Relaxed point defects in MgB9N (R-3m)

Each is one defect in a periodic cell, named by the atoms that it adds and removes. Nearby atoms may have rearranged, and its site needn't be the most stable one. Unless it was free, the lattice is the bulk crystal's, which may come from another functional.

One interstitial Pd atom (B72Mg8N8Pd), relaxed in r2SCAN with the lattice free:
89
Lattice="-5.5228 -3.1529 6.7573 5.4863 -3.1675 6.7205 -0.0675 0.0389 20.2352" pbc="T T T"
B -0.883 -0.557 1.347
B 0.903 -0.528 1.341
B -1.884 -1.176 2.61
B 1.92 -1.115 2.588
Mg 0.501 -0.296 4.309
B -0.037 -1.479 6.461
B 1.445 -2.335 7.022
B 4.043 -2.341 7.022
B -4.053 -2.323 7.061
B -1.485 -2.32 7.082
N 2.742 -1.589 7.272
N -2.768 -1.575 7.41
B -0.895 -3.684 8.109
B 0.879 -3.691 8.095
B -0.014 -2.144 8.124
Mg 2.201 -1.277 9.174
B -1.866 -4.259 9.382
B 1.848 -4.282 9.359
B -0.091 -0.975 9.412
Pd 4.094 -2.37 10.102
B -2.73 -3.751 10.828
Mg 0.058 -3.216 10.754
B 2.632 -3.783 10.872
B 0.782 -0.458 10.895
B -2.807 -2.581 12.116
B 2.667 -2.607 12.135
B 1.799 -1.045 12.142
N -0.053 -3.151 12.83
N 5.446 -3.151 12.932
B -0.03 -4.646 13.154
B -1.336 -2.406 13.158
B 1.232 -2.403 13.179
B 4.145 -2.399 13.181
B -2.784 -3.247 13.779
B 2.696 -3.247 13.807
B -1.339 -0.72 13.81
B 1.234 -0.719 13.814
B -0.001 -5.286 14.825
B 3.573 -2.069 14.847
B -3.678 -2.078 14.881
B -1.892 -2.078 14.852
B 1.808 -2.066 14.853
B 0.034 -4.11 16.088
B -0.896 -2.622 16.116
B 0.843 -2.593 16.137
B 4.54 -2.627 16.12
Mg 2.608 -4.678 16.207
Mg -0.013 0.001 16.225
Mg -2.715 -1.604 17.511
Mg 2.648 -1.535 17.493
B -0.936 -3.55 17.63
B 0.817 -3.611 17.601
B 4.531 -3.634 17.579
B -0.027 -2.091 17.581
B -1.937 -4.169 18.893
B 1.787 -4.202 18.866
B 3.56 -4.209 18.852
B -0.053 -0.991 18.865
N 2.69 -1.56 19.58
B 1.22 -5.558 19.939
B -2.831 -3.028 19.936
B 2.686 -3.044 19.908
B -1.52 -0.813 19.911
B 1.4 -0.815 19.904
B -0.057 -1.659 20.539
B -1.368 -3.873 20.564
B 1.225 -3.884 20.56
N -0.062 -3.145 20.888
N 5.431 -3.142 20.859
B -2.835 -3.695 21.61
B 2.701 -3.713 21.587
B 0.757 -5.764 22.89
B -2.861 -2.596 22.894
B 2.713 -2.584 22.859
Mg -0.173 -3.082 22.964
B -0.115 -5.27 24.336
B -3.731 -2.093 24.338
B 1.841 -2.09 24.306
B 3.581 -2.074 24.319
B -1.993 -2.065 24.359
B -0.103 -4.141 25.609
B -4.696 -2.62 25.622
B -0.996 -2.609 25.623
B 0.79 -2.608 25.594
B 4.548 -2.632 25.591
N 2.66 -4.709 26.308
B 1.373 -3.97 26.636
B -1.549 -3.967 26.666
B -0.088 -4.81 27.288
